Relaxed surfaces of NbPO5 (C2)

Miller indices refer to the conventional cell with roughly a = 4.4 Å, b = 15.3 Å, c = 4.6 Å, beta = 90.5°. A slab's termination, or an adsorbate's site, needn't be the most stable one. Unless it was free, the lattice is the bulk crystal's, which may come from another functional.

A (001) slab (6 Nb, 30 O and 6 P atoms), relaxed in r2SCAN with the first 16 atoms held:
42
Lattice="4.3976 0 0 -2.1988 7.6486 0 0 0 28.6229" pbc="T T F"
O 3.563 1.244 12.01
O 1.257 6.527 11.992
O 1.092 0.076 12.58
O 1.408 3.067 12.704
O -1.077 4.901 12.754
Nb 0.125 1.765 13.521
P 2.324 4.02 13.521
Nb 0.125 6.382 13.521
O 3.24 3.067 14.338
O 1.327 4.901 14.287
O 3.556 0.076 14.462
O 1.085 1.244 15.031
O -1.007 6.527 15.049
P -1.948 7.629 15.831
O 3.813 1.244 16.631
O 1.508 6.527 16.613
O 3.538 1.121 7.234
O 1.328 3 7.737
O -1.245 4.912 7.954
O -0.831 7.593 8.095
Nb 0.149 1.589 8.52
P 2.236 3.883 8.643
Nb -0.148 6.267 9.08
O 3.177 2.923 9.398
O 1.22 4.727 9.454
O 1.21 7.567 9.796
O 0.854 1.155 10.405
O -1.211 6.362 10.55
P 0.012 0.009 11.122
O 1.319 0.067 17.264
O 1.583 3.005 17.383
O -0.899 4.812 17.366
Nb 0.304 6.292 18.013
Nb 0.271 1.749 18.172
P 2.497 3.972 18.182
O 1.52 4.879 18.922
O 3.716 0.006 19.042
O 3.408 3.03 19.014
O -0.767 6.431 19.656
O 1.143 1.222 19.825
P -1.755 7.493 20.233
O 2.121 7.311 21.564

A (10-1) slab (14 Nb, 70 O and 14 P atoms), relaxed in r2SCAN with the first 40 atoms held:
98
Lattice="6.5537 0 0 0 15.2973 0 0 0 24.8701" pbc="T T F"
O 0.117 1.122 10.553
O 3.444 10.396 10.581
O 3.299 7.572 10.684
O 3.61 4.581 10.819
P 4.836 3.628 10.885
P 1.559 7.668 10.885
Nb 4.836 8.915 10.885
Nb 4.836 13.533 10.885
O 6.062 4.581 10.951
O 6.373 7.572 11.086
O 3.002 1.122 11.217
O 6.229 10.396 11.189
O 3.091 14.053 11.28
O 1.588 6.404 12.04
O 5.003 2.747 12.131
O 1.676 8.771 12.103
O 4.859 15.221 12.234
P 3.119 0.02 12.435
Nb 6.396 1.267 12.435
Nb 6.396 5.884 12.435
P 6.396 11.277 12.435
O 5.17 12.23 12.369
O 1.068 12.23 12.501
O 1.379 15.221 12.636
O 1.235 2.747 12.739
O 4.65 6.404 12.83
O 4.561 8.771 12.767
O 3.147 14.053 13.59
O 3.236 1.122 13.653
O 0.009 10.396 13.681
O 6.418 7.572 13.784
O 0.175 4.581 13.919
P 1.401 3.628 13.985
P 4.678 7.668 13.985
Nb 1.401 8.915 13.985
Nb 1.401 13.533 13.985
O 2.628 4.581 14.052
O 2.938 7.572 14.186
O 6.121 1.122 14.317
O 2.794 10.396 14.289
O 1.024 3.822 6.747
O 1.661 12.965 7.093
O 6.375 7.746 7.199
O 0.699 10.224 7.218
O 3.643 7.885 7.28
O 3.028 2.222 7.419
P 2.074 3.418 7.656
O 3.058 4.744 7.828
Nb 1.655 8.97 7.781
P 5.045 7.755 7.914
O 6.346 1.881 8.13
O 3.113 10.389 8.129
O 6.455 14.768 8.193
Nb 1.352 13.615 8.626
O 4.931 6.434 8.776
O 2.35 15.227 8.785
P 6.082 0.757 9.011
O 5.145 8.876 8.998
O 1.857 3.143 9.234
O 4.213 12.387 9.345
Nb 3.039 1.52 9.362
Nb 3.234 5.742 9.356
P 3.123 11.269 9.372
O 4.676 0.252 9.464
O 4.645 2.832 9.636
O 1.528 6.441 9.643
O 1.371 8.795 9.646
O 1.775 11.92 9.637
O 0.006 13.71 10.422
O 6.232 13.71 14.448
O 1.593 2.832 15.234
O 4.71 6.441 15.227
O 4.867 8.795 15.224
O 4.463 11.92 15.233
O 1.562 0.252 15.406
Nb 3.199 1.52 15.508
Nb 3.004 5.742 15.514
P 3.115 11.269 15.498
O 2.024 12.387 15.525
O 4.38 3.143 15.636
P 0.156 0.757 15.859
O 1.092 8.876 15.872
O 1.307 6.434 16.095
O 3.888 15.227 16.085
Nb 4.886 13.615 16.244
O 6.446 1.881 16.741
O 3.124 10.389 16.742
O 6.337 14.768 16.677
O 3.179 4.744 17.042
P 1.193 7.755 16.956
Nb 4.583 8.97 17.089
P 4.164 3.418 17.214
O 3.21 2.222 17.452
O 2.594 7.885 17.59
O 6.417 7.746 17.671
O 5.538 10.224 17.652
O 4.576 12.965 17.778
O 5.214 3.822 18.123

A (001) slab (6 Nb, 30 O and 6 P atoms), relaxed in r2SCAN with the first 14 atoms held:
42
Lattice="4.3976 0 0 -2.1988 7.6486 0 0 0 27.8592" pbc="T T F"
O 3.563 1.244 12.028
O 1.257 6.527 12.01
O 1.092 0.076 12.598
O 1.408 3.067 12.721
O -1.077 4.901 12.772
Nb 0.125 1.765 13.539
P 2.324 4.02 13.539
Nb 0.125 6.382 13.539
O 1.327 4.901 14.305
O 3.24 3.067 14.356
O 3.556 0.076 14.48
O 1.085 1.244 15.049
O -1.007 6.527 15.067
P -1.948 7.629 15.849
O 3.35 0.623 7.356
O 1.021 6.903 7.421
O 1.163 2.968 7.845
O -1.342 4.861 7.982
O 1.129 0.076 8.223
Nb 0.006 1.524 8.717
P 2.097 3.878 8.703
Nb -0.171 6.263 8.905
O 3.025 2.898 9.438
O 1.131 4.748 9.523
O 3.349 0.011 9.868
O 0.791 1.266 10.418
O -1.216 6.47 10.488
P 2.195 7.627 11.146
O 1.484 6.5 16.632
O 3.796 1.229 16.707
O 1.303 0.042 17.285
O -0.918 4.787 17.415
O 1.57 2.968 17.459
Nb 0.297 6.281 18.039
P 2.484 3.949 18.238
Nb 0.25 1.71 18.256
O 1.509 4.861 18.977
O 3.4 3.021 19.088
O 1.497 7.63 19.077
O -0.759 6.399 19.721
O 1.147 1.187 19.887
P -1.769 7.435 20.36

A (111) slab (16 Nb, 80 O and 16 P atoms), relaxed in r2SCAN with the first 42 atoms held:
112
Lattice="7.9584 0 0 -2.2916 12.2037 0 0 0 27.5808" pbc="T T F"
O 5.847 4.748 11.772
O 4.701 10.85 11.772
O 6.532 0.905 11.942
O 5.386 7.007 11.942
P 0.019 0.004 12.121
P -1.127 6.105 12.121
O 0.193 5.121 12.177
O -0.953 11.223 12.177
Nb 0.645 3.28 12.382
Nb -0.501 9.381 12.382
O 0.818 1.386 12.527
O -0.328 7.487 12.527
O 4.184 2.454 12.676
O 3.039 8.556 12.676
Nb 5.082 4.113 13.348
Nb 3.936 10.215 13.348
O 3.476 5.302 13.475
O 2.33 11.404 13.475
O 6.972 3.098 13.612
O 5.826 9.2 13.612
O 6.438 5.737 13.79
O 5.292 11.839 13.79
O 1.735 3.721 14.067
O 0.59 9.823 14.067
O 2.33 0.031 14.517
P 2.307 5.086 14.476
O 1.185 6.133 14.517
P 1.161 11.188 14.476
O 5.778 1.407 14.972
O 4.632 7.509 14.972
O 5.317 3.665 15.142
O 4.171 9.767 15.142
P 6.762 2.764 15.322
P 5.617 8.866 15.322
O 0.124 1.78 15.377
O -1.022 7.882 15.377
Nb -0.57 6.04 15.582
Nb -1.716 12.142 15.582
O -0.397 4.146 15.727
O -1.543 10.248 15.727
O 2.969 5.214 15.876
O 1.824 11.316 15.876
O 0.243 0.386 7.234
O 2.665 10.786 7.154
O 3.352 4.097 7.464
O 2.116 6.384 7.868
O 3.146 0.213 8.033
O -1.009 10.412 8.279
P 1.952 11.355 8.275
P 3.045 5.193 8.358
Nb 1.242 0.273 8.569
O 6.74 2.256 8.558
O -0.134 4.564 8.587
O 0.337 8.073 8.593
O 5.755 8.105 8.603
O 1.267 2.372 8.769
P -0.016 3.121 9.047
O 4.283 5.835 9.077
P -0.161 9.445 9.071
O 1.211 10.252 9.208
Nb 0.792 6.253 9.37
O 2.925 12.023 9.364
O 2.131 4.91 9.649
Nb 5.074 7.309 9.953
Nb 6.11 1.268 10.139
O 0.094 0.271 10.284
O 4.609 2.494 10.304
O 3.524 8.623 10.259
O -0.924 6.395 10.381
O -0.877 9.246 10.448
O -0.33 3.004 10.6
O 1.731 7.119 10.904
O 3.015 0.756 11.055
P 3.461 2.129 11.331
P 2.393 8.456 11.284
O 2.323 3.196 11.385
O 1.329 9.529 11.473
Nb 4.818 0.987 16.451
Nb 4.089 6.669 16.542
O 5.768 5.855 16.552
O 3.247 2.115 16.769
O 4.545 11.909 16.869
O 6.25 2.355 16.952
O 5.234 8.509 17.053
O 2.449 7.861 17.157
O 1.623 0.385 17.298
O 0.587 6.177 17.324
P 2.095 1.774 17.801
O 0.923 2.728 17.815
P 1.187 7.424 17.957
O 0.084 8.496 18.02
O 5.007 0.414 18.286
P 4.125 11.933 18.372
O 4.277 6.115 18.465
O 6.206 4.395 18.726
Nb 6.155 8.565 18.824
O 3.789 10.548 18.89
Nb 7.219 2.723 19.111
O 7.358 0.609 19.162
O 2.767 1.837 19.188
P 5.399 5.531 19.38
O 1.715 7.357 19.415
O -1.439 10.109 19.405
O 6.393 6.647 19.703
Nb 2.908 8.97 19.813
O 4.586 8.329 20.062
O 5.591 2.257 20.197
O 0.274 3.233 20.37
Nb 3.92 2.931 20.472
O 4.571 4.861 20.512
O 2.38 9.503 21.321
O 3.506 2.493 22.042
